Relaxed structures from a DFT study of one NO molecule in fluorosilicate glass (SiOF) with 7% F (modelled as Si36F8O68)

They can include metastable forms, forms that only their symmetry keeps from distorting, and reference structures, such as a clean host or a free molecule. Many lattices were held, and may come from another functional. Learned potentials proposed many of the starting structures, and made any amorphous part.

A cell of the film with one added NO (8 F, 1 N, 69 O and 36 Si atoms, net moment 1 μB), relaxed in r2SCAN+rVV10:
114
Lattice="11.8931 -0.1358 -0.2051 -0.1372 11.8298 0.1637 -0.206 0.1629 12.0272" pbc="T T T"
F 9.968 0.496 -0.027
O 5.829 3.211 0.002
O 11.065 3.815 0.16
Si 0.595 3.236 0.652
O 7.246 7.872 0.717
O 0.385 1.64 0.789
F 2.958 11.503 0.91
O 6.099 5.508 1.206
Si 5.522 4.004 1.371
O 2.506 7.112 1.351
O 3.928 4.009 1.689
Si 6.652 6.883 1.839
O 1.247 3.873 1.97
Si 3.259 11.266 2.439
O 5.396 7.629 2.512
O 6.298 3.256 2.575
O 4.329 10.063 2.55
F 9.939 2.089 2.736
Si 2.663 4.074 2.714
O 4.012 0.794 2.894
O 7.816 6.555 2.922
Si 2.22 6.993 2.934
O 11.75 0.335 3.153
O 0.661 7.3 3.161
O 1.893 10.862 3.185
O 2.631 5.515 3.435
Si 4.565 8.692 3.374
O 11.514 9.547 3.566
O 2.75 2.918 3.833
O 3.132 8.054 3.751
Si 10.638 1.248 3.874
O 10.176 7.276 3.935
Si 11.617 7.984 3.973
Si 0.524 10.996 4.025
Si 6.474 2.909 4.13
Si 3.741 1.706 4.213
Si 8.597 7.187 4.193
O 7.6 1.791 4.344
O 8.048 8.684 4.423
O 9.609 0.263 4.651
O 5.413 8.986 4.714
O 5.111 2.335 4.757
O 7.046 11.032 4.819
O 11.277 2.273 4.924
O 6.881 4.244 4.929
Si 8.071 0.467 5.111
Si 6.875 9.476 5.166
O 3.121 0.793 5.358
O 8.303 6.322 5.536
F 9.371 3.983 5.648
O 0.44 8.073 5.62
O 0.822 11.2 5.616
Si 8.029 4.782 5.914
Si 1.911 0.367 6.325
Si -0.014 2.727 6.585
O 0.485 4.266 6.575
N 4.351 10.394 6.56
O 7.927 0.618 6.709
F 6.987 9.208 6.721
O 1.218 1.722 6.828
O 5.087 11.272 6.784
Si 0.243 8.167 7.208
O 10.737 8.806 7.312
O 7.64 4.496 7.439
O 2.639 5.502 7.523
O 10.847 2.354 7.595
Si 1.035 5.26 7.709
O 0.228 6.651 7.741
O 2.334 11.449 7.79
O 1.445 8.955 7.942
F 11.304 11.249 7.938
Si 8.194 0.054 8.193
O 5.136 4.772 8.167
O 8.892 10.489 8.279
Si 10.408 9.985 8.358
Si 3.827 5.587 8.628
F 9.353 6.76 8.599
Si 6.647 4.586 8.706
Si 2.229 10.148 8.716
O 4.252 7.119 8.855
O 9.024 1.159 9.014
Si 10.328 2.101 9.087
O 3.717 9.654 9.086
O 0.815 4.573 9.163
O 6.703 11.631 9.198
O 6.733 3.259 9.625
O 7.113 5.87 9.589
O 9.916 3.516 9.755
O 10.855 9.561 9.849
Si 8.504 6.634 9.927
Si 4.191 8.344 9.897
O 3.258 4.965 10.029
O 11.371 1.331 10.081
O 1.457 10.511 10.083
O 8.208 8.124 10.449
Si 1.706 4.839 10.488
O 5.625 8.559 10.559
Si 6.424 11.637 10.795
O 9.346 5.765 10.996
Si 0.242 10.01 11.013
F 4.872 11.423 11.017
O 3.116 8.041 11.057
Si 6.895 2.826 11.188
Si 9.6 4.175 11.203
O 1.232 6.212 11.208
O 6.95 1.217 11.292
Si 7.016 8.79 11.323
O 1.455 3.612 11.48
O 7.215 10.393 11.485
Si 11.292 0.706 11.582
O 8.256 3.48 11.79
O 0.666 8.694 11.84
Si 1.821 7.561 11.872
O -0.156 11.181 12.044

A cell of the film with one added NO (8 F, 1 N, 69 O and 36 Si atoms, net moment 1 μB), relaxed in r2SCAN+rVV10:
114
Lattice="11.8931 -0.1358 -0.2051 -0.1372 11.8298 0.1637 -0.206 0.1629 12.0272" pbc="T T T"
F 10.071 0.429 0.033
O 5.903 3.306 0.051
O 11.091 3.856 0.278
F 3.232 0.236 0.614
Si 0.627 3.281 0.738
O 7.334 7.962 0.774
O 0.429 1.685 0.86
O 6.175 5.614 1.275
O 2.204 6.956 1.306
Si 5.607 4.103 1.423
O 4.016 4.092 1.758
Si 6.637 7.032 1.889
O 1.328 3.898 2.038
O 4.227 10.207 2.172
Si 3.333 11.553 2.247
O 5.298 7.783 2.381
O 6.411 3.37 2.618
F 9.94 2.172 2.799
Si 2.743 4.137 2.777
O 4.217 0.9 2.905
Si 2.083 7 2.91
O 1.93 11.198 2.935
O 11.685 0.362 3.115
O 7.685 6.819 3.105
Si 4.412 8.898 3.109
O 0.537 7.193 3.325
O 2.674 5.599 3.47
O 2.966 8.254 3.458
O -0.164 9.725 3.571
Si 10.596 1.241 3.894
O 2.858 2.962 3.882
Si 0.621 11.098 3.86
O 10.021 7.676 4.017
Si 11.571 8.11 3.996
Si 3.901 1.777 4.24
Si 6.583 3.082 4.186
Si 8.465 7.464 4.373
O 7.738 2.008 4.46
O 5.143 9.343 4.477
O 9.53 0.231 4.592
O 7.771 8.877 4.727
O 5.23 2.474 4.804
O 6.837 11.309 4.789
O 11.25 2.171 5.018
O 6.966 4.441 4.957
Si 8.041 0.582 5.123
Si 6.52 9.779 5.172
O 3.345 0.801 5.375
O 1.01 11.225 5.432
F 9.48 4.205 5.678
O 8.326 6.508 5.679
O 0.338 8.294 5.666
N 3.306 7.316 5.899
Si 8.108 4.94 5.975
Si 2.079 0.306 6.239
O 0.637 4.148 6.534
O 3.761 8.202 6.506
Si 0.086 2.627 6.615
O 7.954 0.665 6.729
F 6.338 9.659 6.739
O 1.314 1.601 6.806
Si 0.214 8.133 7.252
O 7.714 4.533 7.478
O 10.701 8.693 7.482
O 2.717 5.451 7.576
O 0.271 6.56 7.583
O 2.491 11.259 7.621
O 10.991 2.341 7.674
Si 1.105 5.188 7.662
F 11.287 11.194 7.757
O 1.41 8.866 8.05
Si 8.23 0.087 8.204
O 5.203 4.729 8.21
O 8.871 10.488 8.251
Si 10.395 10.003 8.36
Si 6.719 4.585 8.746
Si 3.883 5.5 8.708
F 9.419 6.678 8.676
Si 2.29 10.08 8.68
O 9.117 1.148 9.029
O 4.286 7.019 9.022
Si 10.419 2.093 9.147
O 0.844 4.508 9.115
O 3.743 9.545 9.114
O 6.729 11.713 9.206
O 7.145 5.878 9.638
O 6.826 3.265 9.673
O 10.002 3.496 9.844
O 10.856 9.791 9.888
Si 8.545 6.615 9.99
Si 4.236 8.296 10
O 1.515 10.603 10.002
O 11.451 1.315 10.141
O 3.286 4.821 10.061
Si 1.708 4.812 10.448
O 8.271 8.12 10.484
O 5.686 8.552 10.612
Si 6.449 11.661 10.8
O 1.256 6.273 10.98
Si 0.32 10.112 10.969
F 4.906 11.386 11.01
O 9.358 5.744 11.078
Si 6.939 2.843 11.244
O 3.206 8.039 11.219
O 6.925 1.233 11.348
Si 9.648 4.161 11.284
Si 7.086 8.819 11.347
O 1.427 3.676 11.525
O 7.282 10.426 11.454
Si 11.393 0.715 11.65
O 0.692 8.728 11.702
Si 1.788 7.551 11.807
O 8.32 3.434 11.86
O 0.04 11.228 12.099

A cell of the film with one added NO (8 F, 1 N, 69 O and 36 Si atoms, net moment 1 μB), relaxed in r2SCAN+rVV10:
114
Lattice="12.0532 0.0236 -0.2607 0.0233 12.0602 -0.1696 -0.2632 -0.1715 11.6149" pbc="T T T"
O 5.688 3.718 -0.167
Si 4.101 11.3 -0.069
O 10.884 2.59 0.088
O 3.202 7.338 0.063
O 0.266 11.362 0.26
O 8.954 0.839 0.437
O 11.071 8.489 0.452
O 5.6 11.076 0.523
O 7.085 7.175 0.65
O 3.521 2.591 0.916
Si 4.687 3.714 1.088
O 3.156 0.036 1.161
Si 9.879 1.933 1.188
O 4.008 5.145 1.254
Si 3.353 6.59 1.478
O 8.861 3.006 1.835
Si 2.948 1.443 1.911
Si 10.672 8.414 2.011
Si 6.084 11.259 2.046
O 1.865 6.508 2.075
Si 7.856 7.041 2.065
O 1.392 1.645 2.236
O 8.386 5.527 2.21
O 9.11 8.048 2.159
F 7.452 10.5 2.239
O 10.808 1.286 2.322
O 5.536 3.308 2.421
O 4.303 7.358 2.546
O 6.273 0.756 2.582
O 10.985 9.868 2.647
O 11.556 7.26 2.725
Si 8.896 4.195 2.925
O 4.924 10.614 2.95
Si 0.207 1.332 3.286
O 3.838 1.505 3.287
Si 5.409 1.939 3.289
O 6.825 7.333 3.27
O 10.411 4.35 3.437
Si 0.934 6.596 3.379
Si 5.311 7.335 3.815
O 0.445 11.931 3.765
O 0.805 5.089 3.942
Si 11.505 10.732 3.907
O 7.977 3.841 4.211
O 2.716 9.824 4.232
Si 11.759 4.089 4.266
Si 4.31 10.072 4.324
O 0.187 2.531 4.379
O 1.617 7.488 4.54
O 5.036 8.671 4.685
O 10.23 11.372 4.66
O 6.028 2.172 4.764
O 5.055 6.087 4.828
O 8.581 1.383 4.976
Si 7.54 2.608 5.141
Si 1.688 8.974 5.168
O 0.262 9.721 5.153
F 7.437 10.04 5.524
O 4.577 11.156 5.479
Si 9.594 0.427 5.797
O 11.537 4.444 5.83
F 11.34 7.034 6.045
F 10.743 1.323 6.41
Si 4.784 5.894 6.413
O 3.68 4.707 6.647
F 7.557 3.04 6.66
O 2.182 8.888 6.701
Si 11.869 5.721 6.758
O 8.856 11.767 6.847
Si 7.658 10.697 6.951
O 4.188 7.229 7.081
Si 4.756 11.19 7.077
O 6.146 5.524 7.183
O 1.402 5.889 7.264
O 6.32 11.489 7.384
Si 3.404 8.494 7.682
O 3.787 0.298 7.817
Si 2.516 4.827 7.76
O 4.41 9.763 7.753
O 8.039 9.516 7.981
O 1.736 3.453 8.092
O 8.514 5.538 8.229
O 11.152 5.544 8.171
Si 6.946 5.314 8.564
F 3.213 5.322 9.101
Si 9.856 5.506 9.118
O 11.711 2.439 9.221
O 6.669 3.843 9.165
O 2.901 8.155 9.177
Si 3.605 0.973 9.27
O 4.513 2.309 9.33
Si 1.229 2.716 9.443
Si 8.423 9.734 9.546
O 2.058 1.346 9.563
O 9.262 1.563 9.635
O 6.549 6.391 9.695
O 9.991 9.411 9.795
O 8.067 11.271 9.851
O 9.854 4.151 9.974
Si 10.379 2.636 10.111
Si 5.862 2.804 10.082
O 9.931 6.771 10.123
F 0.13 8.047 10.164
O 4.059 -0.1 10.368
O 6.759 1.5 10.409
Si 8.17 0.729 10.512
Si 10.716 8.137 10.485
O 7.607 8.723 10.479
F 1.536 3.684 10.664
Si 3.475 8.302 10.68
O 5.082 8.254 10.684
Si 6.524 7.572 10.784
N -0.155 11.545 10.775
O 3.062 9.756 11.254

A cell of the film with one added NO (8 F, 1 N, 69 O and 36 Si atoms, net moment 1 μB), relaxed in r2SCAN+rVV10:
114
Lattice="12.0532 0.0236 -0.2607 0.0233 12.0602 -0.1696 -0.2632 -0.1715 11.6149" pbc="T T T"
O 5.685 3.699 -0.167
Si 4.093 11.301 -0.074
O 10.873 2.599 0.105
O 3.202 7.335 0.062
N 0.086 11.565 0.11
O 8.939 0.845 0.454
O 11.08 8.507 0.45
O 5.592 11.083 0.52
O 7.086 7.164 0.65
O 3.508 2.59 0.918
Si 4.681 3.707 1.086
O 3.143 0.034 1.154
Si 9.868 1.935 1.204
O 4.01 5.142 1.246
Si 3.354 6.586 1.476
O 8.848 3.008 1.849
Si 2.936 1.438 1.909
Si 10.673 8.42 2.009
Si 6.076 11.256 2.043
O 1.866 6.501 2.075
Si 7.857 7.043 2.067
O 9.112 8.05 2.148
O 1.378 1.635 2.232
O 8.386 5.531 2.228
F 7.443 10.494 2.231
O 10.795 1.299 2.346
O 5.525 3.301 2.422
O 4.304 7.352 2.544
O 6.266 0.75 2.588
O 11.557 7.263 2.718
O 10.98 9.87 2.654
Si 8.889 4.195 2.941
O 4.916 10.606 2.943
Si 0.201 1.335 3.296
O 3.827 1.498 3.285
Si 5.398 1.933 3.291
O 6.825 7.345 3.27
Si 0.932 6.598 3.376
O 10.404 4.342 3.453
Si 5.311 7.335 3.814
O 0.438 11.934 3.775
O 0.798 5.094 3.945
Si 11.499 10.734 3.914
O 7.966 3.843 4.225
O 2.712 9.831 4.239
Si 11.758 4.09 4.274
Si 4.306 10.072 4.323
O 0.198 2.536 4.387
O 1.615 7.493 4.535
O 5.027 8.669 4.684
O 10.223 11.371 4.667
O 6.015 2.169 4.766
O 5.062 6.085 4.827
O 8.569 1.381 4.978
Si 7.527 2.605 5.147
Si 1.684 8.976 5.171
O 0.258 9.722 5.159
F 7.435 10.042 5.529
O 4.585 11.158 5.474
Si 9.586 0.429 5.8
O 11.542 4.446 5.84
F 11.341 7.036 6.046
F 10.733 1.33 6.409
Si 4.785 5.89 6.41
O 3.674 4.708 6.64
F 7.539 3.027 6.668
O 2.178 8.883 6.704
Si 11.87 5.726 6.764
O 8.851 11.771 6.854
Si 7.655 10.699 6.956
O 4.189 7.227 7.077
Si 4.756 11.188 7.072
O 6.143 5.516 7.185
O 1.402 5.899 7.271
O 6.317 11.489 7.389
Si 3.405 8.491 7.68
O 4.409 9.761 7.745
O 3.782 0.295 7.811
Si 2.515 4.831 7.758
O 8.035 9.517 7.985
O 1.726 3.464 8.092
O 8.512 5.548 8.236
O 11.149 5.553 8.176
Si 6.944 5.316 8.567
F 3.224 5.319 9.096
Si 9.854 5.507 9.123
O 6.676 3.845 9.173
O 2.909 8.151 9.176
Si 3.61 0.974 9.262
O 4.525 2.304 9.317
O 11.72 2.434 9.251
Si 1.235 2.725 9.449
Si 8.427 9.727 9.549
O 2.068 1.359 9.558
O 9.28 1.543 9.652
O 6.536 6.393 9.694
O 9.996 9.399 9.784
O 8.075 11.262 9.866
O 9.848 4.144 9.967
Si 10.38 2.635 10.126
Si 5.868 2.798 10.079
O 9.934 6.761 10.143
F 0.132 8.036 10.163
O 4.055 -0.101 10.362
O 6.768 1.494 10.399
Si 8.175 0.721 10.523
Si 10.719 8.132 10.486
O 7.614 8.714 10.482
O 0.264 11.418 10.647
F 1.55 3.698 10.665
Si 3.477 8.301 10.682
O 5.085 8.26 10.694
Si 6.523 7.569 10.787
O 3.059 9.753 11.253

A cell of the film with one added NO (8 F, 1 N, 69 O and 36 Si atoms, net moment 1 μB), relaxed in r2SCAN+rVV10:
114
Lattice="12.0532 0.0236 -0.2607 0.0233 12.0602 -0.1696 -0.2632 -0.1715 11.6149" pbc="T T T"
O 5.681 3.713 -0.161
Si 4.075 11.293 -0.069
O 10.876 2.591 0.097
O 3.211 7.319 0.058
O 8.94 0.845 0.444
O 11.094 8.49 0.453
O 5.578 11.078 0.517
O 7.08 7.18 0.649
O 3.516 2.579 0.922
Si 4.681 3.703 1.095
O 3.13 0.025 1.164
Si 9.872 1.931 1.198
O 4 5.131 1.269
Si 3.355 6.583 1.48
Si 2.94 1.433 1.917
O 8.861 3.004 1.853
Si 10.677 8.418 2.009
Si 6.073 11.249 2.036
O 1.865 6.515 2.075
Si 7.855 7.045 2.062
O 9.115 8.047 2.145
O 8.379 5.529 2.21
F 7.437 10.479 2.215
O 10.807 1.272 2.321
O 1.388 1.647 2.255
O 5.534 3.294 2.426
O 4.308 7.354 2.543
O 6.275 0.742 2.579
O 10.981 9.873 2.646
O 11.558 7.266 2.731
Si 8.887 4.201 2.935
O 4.916 10.608 2.947
Si 0.2 1.332 3.299
O 3.84 1.488 3.288
Si 5.411 1.923 3.29
O 6.828 7.34 3.271
Si 0.933 6.595 3.379
O 10.399 4.364 3.452
Si 5.314 7.334 3.814
O 0.438 11.932 3.781
O 0.801 5.085 3.933
Si 11.499 10.729 3.914
O 7.963 3.849 4.218
O 2.712 9.819 4.236
Si 11.752 4.096 4.271
Si 4.306 10.069 4.324
O 0.166 2.534 4.388
O 1.619 7.478 4.546
O 5.034 8.67 4.685
O 10.225 11.365 4.671
O 6.035 2.153 4.763
O 5.057 6.088 4.828
O 8.602 1.398 4.977
Si 7.541 2.607 5.144
O 0.256 9.707 5.148
Si 1.684 8.967 5.17
F 7.441 10.039 5.527
O 4.575 11.154 5.478
Si 9.6 0.429 5.804
O 11.543 4.459 5.835
F 11.335 7.048 6.063
F 10.755 1.314 6.423
Si 4.779 5.897 6.413
O 3.669 4.715 6.646
F 7.549 3.035 6.664
O 2.17 8.884 6.706
Si 11.866 5.732 6.77
O 8.845 11.78 6.849
Si 7.658 10.7 6.953
O 4.182 7.234 7.079
Si 4.752 11.189 7.075
O 6.139 5.525 7.185
O 1.397 5.907 7.28
O 6.315 11.483 7.387
Si 3.396 8.496 7.684
O 3.787 0.303 7.812
Si 2.511 4.838 7.764
O 4.4 9.764 7.753
O 8.048 9.521 7.982
O 1.72 3.471 8.097
O 8.507 5.535 8.236
O 11.143 5.544 8.178
O -0.018 11.017 8.194
Si 6.937 5.316 8.567
N 0.835 10.812 8.96
F 3.219 5.322 9.104
Si 9.848 5.512 9.126
O 11.706 2.436 9.238
O 6.655 3.846 9.169
O 2.894 8.151 9.178
Si 3.595 0.97 9.267
O 4.502 2.306 9.338
Si 1.223 2.726 9.447
O 2.047 1.353 9.546
Si 8.427 9.738 9.549
O 9.262 1.563 9.645
O 6.543 6.396 9.696
O 9.993 9.416 9.803
O 8.065 11.274 9.854
O 9.849 4.157 9.985
Si 10.372 2.644 10.123
Si 5.852 2.804 10.085
O 9.921 6.777 10.13
F 0.123 8.033 10.143
O 4.029 -0.108 10.366
O 6.753 1.5 10.405
Si 8.164 0.731 10.517
Si 10.716 8.141 10.487
O 7.605 8.727 10.478
F 1.538 3.687 10.671
Si 3.471 8.295 10.682
O 5.078 8.261 10.679
Si 6.52 7.578 10.783
O 3.048 9.74 11.266

A cell of the film with one added NO (8 F, 1 N, 69 O and 36 Si atoms, net moment 1 μB), relaxed in r2SCAN+rVV10:
114
Lattice="12.0532 0.0236 -0.2607 0.0233 12.0602 -0.1696 -0.2632 -0.1715 11.6149" pbc="T T T"
Si 4.081 11.289 -0.073
O 10.88 2.596 0.109
O 3.213 7.321 0.058
O 8.943 0.851 0.451
O 11.079 8.508 0.459
O 5.579 11.065 0.524
O 7.083 7.18 0.648
O 3.507 2.57 0.911
Si 4.668 3.698 1.084
O 3.127 0.016 1.157
Si 9.874 1.936 1.206
O 3.983 5.124 1.263
Si 3.347 6.579 1.477
Si 2.932 1.424 1.909
O 8.864 3.01 1.861
Si 10.668 8.427 2.015
Si 6.073 11.245 2.042
O 1.853 6.516 2.064
Si 7.852 7.047 2.064
O 8.38 5.533 2.218
O 9.107 8.052 2.153
F 7.438 10.48 2.226
O 10.804 1.273 2.331
O 1.381 1.634 2.251
O 5.525 3.288 2.41
O 4.299 7.342 2.546
O 6.271 0.74 2.579
O 11.551 7.271 2.729
O 10.969 9.879 2.662
Si 8.883 4.204 2.946
O 4.915 10.606 2.954
Si 0.199 1.33 3.305
O 3.832 1.482 3.279
Si 5.4 1.922 3.281
O 6.82 7.342 3.269
Si 0.926 6.597 3.371
O 10.39 4.365 3.478
Si 5.307 7.328 3.814
O 0.435 11.933 3.793
O 0.795 5.087 3.925
Si 11.494 10.732 3.93
O 7.95 3.849 4.221
O 2.706 9.82 4.235
Si 11.754 4.097 4.279
Si 4.301 10.066 4.328
O 0.172 2.537 4.388
O 1.618 7.477 4.537
O 5.022 8.662 4.686
O 10.227 11.371 4.695
O 6.015 2.158 4.757
O 5.059 6.079 4.828
O 8.576 1.387 4.961
Si 7.524 2.603 5.139
Si 1.682 8.963 5.167
O 0.252 9.702 5.155
F 7.423 10.056 5.535
O 4.568 11.148 5.484
Si 9.581 0.442 5.808
O 11.565 4.46 5.846
F 11.37 7.051 6.069
F 10.715 1.358 6.418
Si 4.791 5.888 6.413
F 7.534 3.018 6.662
O 3.69 4.699 6.654
O 2.172 8.871 6.701
Si 11.892 5.733 6.78
O 8.822 11.802 6.856
Si 7.643 10.714 6.962
O 4.188 7.222 7.078
Si 4.737 11.183 7.083
O 6.158 5.529 7.181
O 1.424 5.898 7.293
O 6.296 11.488 7.402
Si 3.396 8.481 7.681
O 3.758 0.287 7.819
Si 2.534 4.825 7.775
O 4.394 9.754 7.756
O 8.042 9.533 7.985
N 0.07 11.05 7.996
O 1.736 3.462 8.11
O 8.525 5.533 8.235
O 11.164 5.554 8.187
Si 6.954 5.318 8.565
O 0.764 10.744 8.879
F 3.249 5.306 9.113
Si 9.864 5.518 9.13
O 6.665 3.849 9.168
O 2.894 8.133 9.174
Si 3.598 0.969 9.272
O 4.518 2.298 9.314
O 11.716 2.433 9.25
Si 1.232 2.729 9.464
O 2.06 1.36 9.581
Si 8.428 9.746 9.551
O 9.269 1.57 9.654
O 6.562 6.399 9.693
O 9.997 9.423 9.797
O 8.069 11.282 9.861
O 9.866 4.164 9.991
Si 10.381 2.648 10.132
Si 5.855 2.806 10.077
O 9.928 6.786 10.132
F 0.13 8.043 10.164
O 4.05 -0.104 10.37
O 6.76 1.509 10.412
Si 8.169 0.738 10.523
Si 10.718 8.152 10.492
O 7.609 8.734 10.482
F 1.534 3.705 10.679
Si 3.474 8.29 10.675
O 5.082 8.255 10.672
Si 6.527 7.58 10.781
O 3.052 9.741 11.245
O 5.4 3.544 11.438

A cell of the film with one added NO (8 F, 1 N, 69 O and 36 Si atoms, net moment 1 μB), relaxed in r2SCAN+rVV10:
114
Lattice="12.0532 0.0236 -0.2607 0.0233 12.0602 -0.1696 -0.2632 -0.1715 11.6149" pbc="T T T"
Si 4.073 11.285 -0.08
O 3.245 7.295 0.035
O 10.858 2.613 0.09
O 8.946 0.833 0.435
O 11.066 8.519 0.43
O 5.581 11.095 0.501
O 7.078 7.187 0.643
O 3.531 2.565 0.902
O 3.121 0.017 1.147
Si 4.697 3.688 1.079
Si 9.868 1.927 1.187
O 4.015 5.115 1.264
Si 3.374 6.57 1.464
Si 2.947 1.426 1.902
O 8.848 2.986 1.852
Si 10.675 8.423 1.991
Si 6.08 11.238 2.022
O 1.881 6.513 2.054
Si 7.857 7.04 2.053
O 9.119 8.037 2.143
O 1.398 1.655 2.241
O 8.373 5.519 2.186
F 7.439 10.456 2.186
O 10.814 1.273 2.302
O 5.552 3.274 2.405
O 4.322 7.343 2.53
O 6.294 0.723 2.589
O 10.981 9.874 2.637
O 11.57 7.268 2.69
Si 8.884 4.196 2.919
O 4.92 10.589 2.924
Si 0.206 1.334 3.28
O 3.852 1.475 3.27
Si 5.423 1.91 3.279
O 6.837 7.332 3.268
O 10.401 4.364 3.421
Si 0.941 6.596 3.352
Si 5.321 7.327 3.805
O 0.446 11.934 3.761
O 0.802 5.087 3.907
Si 11.505 10.734 3.899
O 7.969 3.856 4.213
Si 11.752 4.098 4.244
O 2.715 9.815 4.218
Si 4.309 10.062 4.305
O 0.167 2.535 4.369
O 1.615 7.48 4.526
O 5.035 8.663 4.673
O 10.233 11.375 4.655
O 6.039 2.156 4.754
O 5.063 6.08 4.819
O 8.607 1.405 4.969
Si 7.545 2.613 5.135
O 0.261 9.716 5.138
Si 1.686 8.967 5.155
F 7.434 10.056 5.498
O 4.579 11.154 5.453
Si 9.603 0.434 5.793
O 11.537 4.463 5.808
F 11.332 7.052 6.032
F 10.758 1.313 6.419
Si 4.778 5.889 6.402
O 3.663 4.71 6.627
F 7.55 3.038 6.655
Si 11.861 5.737 6.741
O 2.177 8.882 6.689
O 8.848 11.778 6.834
Si 7.652 10.706 6.93
O 4.184 7.227 7.067
Si 4.752 11.189 7.052
O 6.132 5.511 7.182
O 1.393 5.908 7.253
O 6.313 11.493 7.365
Si 2.503 4.839 7.743
Si 3.402 8.493 7.668
O 4.408 9.761 7.727
O 3.779 0.294 7.794
O 8.031 9.519 7.953
O 1.712 3.473 8.078
O 8.5 5.553 8.224
O 11.138 5.552 8.15
Si 6.936 5.305 8.561
F 3.21 5.326 9.082
Si 9.848 5.508 9.103
O 11.714 2.432 9.241
O 6.672 3.827 9.154
O 2.907 8.158 9.166
Si 3.597 0.96 9.251
O 4.518 2.286 9.322
Si 1.227 2.731 9.434
O 2.056 1.361 9.535
Si 8.431 9.72 9.516
O 9.274 1.542 9.633
O 6.53 6.369 9.7
O 10.001 9.39 9.743
O 8.078 11.253 9.845
O 9.838 4.143 9.943
Si 10.37 2.636 10.109
Si 5.867 2.786 10.069
O 9.94 6.756 10.127
F 0.138 8.036 10.157
O 4.013 -0.132 10.343
N 0.403 11.304 10.261
O 6.765 1.481 10.391
O 7.628 8.697 10.448
Si 8.176 0.711 10.506
Si 10.718 8.132 10.467
F 1.548 3.694 10.654
Si 3.488 8.287 10.669
O 5.096 8.274 10.655
Si 6.527 7.569 10.77
O -0.174 11.649 11.214
O 3.059 9.72 11.279
O 5.429 3.528 11.435

A cell of the film with one added NO (8 F, 1 N, 69 O and 36 Si atoms, net moment 1 μB), relaxed in r2SCAN+rVV10:
114
Lattice="12.0532 0.0236 -0.2607 0.0233 12.0602 -0.1696 -0.2632 -0.1715 11.6149" pbc="T T T"
O 5.694 3.693 -0.156
Si 4.088 11.319 -0.067
O 10.859 2.607 0.102
O 3.188 7.356 0.073
O 8.942 0.84 0.449
O 11.058 8.523 0.45
O 5.587 11.089 0.525
O 7.073 7.174 0.658
O 3.504 2.606 0.927
Si 4.684 3.716 1.092
O 3.145 0.046 1.169
Si 9.862 1.937 1.202
O 4.024 5.159 1.233
Si 3.353 6.593 1.48
Si 2.932 1.453 1.918
O 8.843 3.002 1.859
Si 10.665 8.423 2.009
Si 6.071 11.267 2.047
O 1.868 6.49 2.081
Si 7.846 7.045 2.073
O 8.366 5.528 2.225
O 9.106 8.046 2.159
F 7.439 10.508 2.237
O 10.799 1.285 2.326
O 1.378 1.653 2.251
O 5.522 3.316 2.434
O 6.259 0.763 2.587
O 4.297 7.36 2.553
O 11.555 7.264 2.707
O 10.976 9.871 2.66
Si 8.877 4.198 2.943
O 4.913 10.619 2.952
Si 0.194 1.339 3.3
O 3.824 1.512 3.294
Si 5.395 1.944 3.298
O 6.818 7.349 3.279
Si 0.927 6.596 3.376
O 10.393 4.359 3.451
Si 5.304 7.344 3.822
O 0.431 11.938 3.78
O 0.788 5.094 3.949
Si 11.494 10.736 3.921
O 7.962 3.845 4.232
O 2.702 9.83 4.23
Si 11.742 4.098 4.278
Si 4.295 10.08 4.325
O 0.165 2.538 4.393
O 1.604 7.494 4.536
O 5.021 8.68 4.691
O 10.218 11.374 4.672
O 6.015 2.17 4.774
O 5.052 6.098 4.839
O 8.571 1.386 4.991
Si 7.526 2.608 5.157
Si 1.679 8.978 5.17
O 0.253 9.726 5.166
F 7.416 10.054 5.522
O 4.558 11.165 5.481
Si 9.582 0.427 5.811
O 11.525 4.458 5.842
F 11.316 7.047 6.043
F 10.731 1.318 6.432
Si 4.776 5.902 6.423
O 3.658 4.728 6.649
F 7.537 3.033 6.677
O 2.181 8.887 6.699
Si 11.852 5.741 6.764
O 8.843 11.763 6.859
Si 7.636 10.702 6.953
O 4.194 7.241 7.097
Si 4.739 11.203 7.077
O 6.132 5.513 7.194
O 1.384 5.921 7.266
O 6.303 11.505 7.383
Si 3.399 8.505 7.687
O 3.771 0.312 7.818
Si 2.495 4.856 7.763
O 4.397 9.778 7.76
O 8.001 9.513 7.979
O 1.705 3.491 8.1
O 8.502 5.566 8.237
O 11.138 5.567 8.179
Si 6.938 5.321 8.574
F 3.199 5.348 9.102
Si 9.843 5.512 9.127
O 0.737 10.74 9.077
O 6.689 3.85 9.185
O 2.891 8.171 9.183
Si 3.609 0.995 9.269
O 4.535 2.318 9.315
O 11.716 2.429 9.253
Si 1.226 2.75 9.459
Si 8.413 9.719 9.539
O 2.076 1.399 9.571
O 9.282 1.533 9.646
O 6.523 6.394 9.702
O 9.981 9.376 9.753
O 8.074 11.257 9.861
O 9.834 4.138 9.952
Si 10.372 2.635 10.121
Si 5.877 2.801 10.085
O 9.92 6.751 10.163
F 0.12 8 10.17
N 0.542 10.975 10.201
O 4.049 -0.081 10.37
O 6.771 1.492 10.399
Si 8.175 0.714 10.519
Si 10.706 8.13 10.488
O 7.601 8.716 10.484
F 1.519 3.73 10.673
Si 3.467 8.313 10.687
O 5.073 8.264 10.695
Si 6.512 7.573 10.793
O 3.054 9.771 11.252
